Relaxed structures: P6/mmm SrAg5(0001) on P63/mmc WS2(0001)

1 cell of SrAg5(0001) on 3 of WS2(0001), with [2-1-10] along [1-100]; the film is strained by −3.7% and −3.7% in the plane and +3.2% along its normal. The learned potential PET-MAD placed the film on the substrate, for up to three pairs of terminations. DFT then relaxed up to 6 Å on each side of the interface, with the rest of the substrate held and the rest of the film rigid, and the same atoms of each slab alone.

The interface (15 Ag, 24 S, 3 Sr and 12 W atoms), relaxed in r2SCAN+rVV10:
54
Lattice="0 5.4861 0 -4.7511 -2.7431 0 0 0 50.4" pbc="T T F"
S -4.75 0.913 7.272
S -1.582 0.913 7.272
S -3.166 3.656 7.272
W -3.168 1.827 8.834
W -0.001 1.827 8.834
W -1.584 4.57 8.834
S -3.167 -1.829 10.396
S -1.584 0.914 10.396
S 0 3.657 10.396
S -1.584 -0.914 13.449
S -3.167 1.829 13.449
S 0 1.829 13.449
W -3.167 -1.829 15.011
W -1.584 0.914 15.011
W 0 3.657 15.011
S -1.584 -0.914 16.573
S -3.167 1.829 16.573
S 0 1.829 16.573
S -3.167 -1.829 19.659
S -1.584 0.914 19.659
S 0 3.657 19.659
W -1.584 -0.914 21.221
W -3.167 1.829 21.221
W 0 1.829 21.221
S -3.167 -1.829 22.782
S -1.584 0.914 22.782
S 0 3.657 22.782
S -1.586 -0.914 25.84
S -3.169 1.83 25.841
S -0.004 1.83 25.843
W -3.17 -1.827 27.405
W -1.587 0.911 27.405
W -0.001 3.662 27.405
S -4.75 -0.914 28.994
S -1.586 -0.911 28.993
S -3.173 1.829 28.992
Ag -3.171 -0.056 31.544
Ag -4.742 2.699 31.544
Sr -1.581 2.694 31.724
Ag -3.959 -1.42 33.887
Ag -1.581 -0.052 33.888
Ag -3.955 1.322 33.889
Ag -3.173 -0.065 36.219
Ag -4.741 2.707 36.219
Sr -1.581 2.693 36.256
Ag -3.955 -1.423 38.567
Ag -1.579 -0.051 38.567
Ag -3.955 1.32 38.567
Ag -3.162 -0.045 40.886
Ag -4.742 2.695 40.885
Sr -1.575 2.695 41.009
Ag -3.968 -1.417 43.218
Ag -1.587 -0.052 43.22
Ag -3.962 1.324 43.216

The strained slab of P6/mmm SrAg5(0001) alone (15 Ag and 3 Sr atoms), relaxed in r2SCAN+rVV10:
18
Lattice="0 5.4861 0 -4.7511 -2.7431 0 0 0 25.6" pbc="T T F"
Ag -3.171 -0.059 6.951
Ag -4.748 2.695 6.951
Sr -1.584 2.689 7.176
Ag -3.96 -1.425 9.322
Ag -1.583 -0.055 9.326
Ag -3.958 1.318 9.327
Ag -3.175 -0.072 11.661
Ag -4.74 2.705 11.661
Sr -1.582 2.689 11.69
Ag -3.955 -1.427 14.013
Ag -1.58 -0.055 14.013
Ag -3.955 1.316 14.013
Ag -3.163 -0.049 16.332
Ag -4.743 2.691 16.331
Sr -1.576 2.691 16.455
Ag -3.969 -1.421 18.664
Ag -1.588 -0.056 18.666
Ag -3.963 1.32 18.662

The interface (15 Ag, 24 S, 3 Sr and 12 W atoms), relaxed in r2SCAN+rVV10:
54
Lattice="0 5.4861 0 -4.7511 -2.7431 0 0 0 50.4" pbc="T T F"
S -4.75 0.913 7.204
S -1.582 0.913 7.204
S -3.166 3.656 7.204
W -3.168 1.827 8.766
W -0.001 1.827 8.766
W -1.584 4.57 8.766
S -3.167 -1.829 10.328
S -1.584 0.914 10.328
S 0 3.657 10.328
S -1.584 -0.914 13.381
S -3.167 1.829 13.381
S 0 1.829 13.381
W -3.167 -1.829 14.943
W -1.584 0.914 14.943
W 0 3.657 14.943
S -1.584 -0.914 16.505
S -3.167 1.829 16.505
S 0 1.829 16.505
S -3.167 -1.829 19.591
S -1.584 0.914 19.591
S 0 3.657 19.591
W -1.584 -0.914 21.152
W -3.167 1.829 21.152
W 0 1.829 21.152
S -3.167 -1.829 22.714
S -1.584 0.914 22.714
S 0 3.657 22.714
S -4.749 -0.908 25.787
S -1.578 -0.902 25.787
S -3.157 1.834 25.79
W -3.162 -1.818 27.351
W -4.748 0.922 27.351
W -1.574 0.921 27.361
S -4.737 -0.901 28.926
S -3.168 1.841 28.925
S -1.578 4.571 28.926
Ag -4.183 -0.575 31.521
Ag -3.704 2.167 31.508
Ag -1.569 3.952 31.521
Ag -3.159 -1.818 33.803
Ag -4.729 0.95 33.803
Sr -1.57 0.938 33.868
Ag -3.937 -0.434 36.142
Ag -3.938 2.307 36.15
Ag -1.563 3.677 36.142
Ag -3.149 -1.805 38.492
Ag -4.733 0.938 38.492
Sr -1.565 0.938 38.492
Ag -3.941 -0.436 40.841
Ag -3.94 2.307 40.84
Ag -1.564 3.682 40.842
Sr -1.568 0.942 42.973
Ag -3.156 -1.801 43.23
Ag -4.738 0.94 43.243

The strained slab of P6/mmm SrAg5(0001) alone (15 Ag and 3 Sr atoms), relaxed in r2SCAN+rVV10:
18
Lattice="0 5.4861 0 -4.7511 -2.7431 0 0 0 25.6" pbc="T T F"
Ag -3.937 -0.427 6.934
Ag -3.937 2.317 6.931
Ag -1.562 3.688 6.934
Sr -1.562 0.945 9.062
Ag -3.151 -1.81 9.253
Ag -4.722 0.956 9.253
Ag -3.935 -0.427 11.566
Ag -3.934 2.316 11.576
Ag -1.559 3.687 11.566
Ag -3.14 -1.8 13.916
Ag -4.724 0.943 13.916
Sr -1.556 0.943 13.916
Ag -3.932 -0.43 16.265
Ag -3.932 2.312 16.264
Ag -1.555 3.688 16.266
Sr -1.559 0.947 18.397
Ag -3.147 -1.795 18.654
Ag -4.729 0.946 18.667
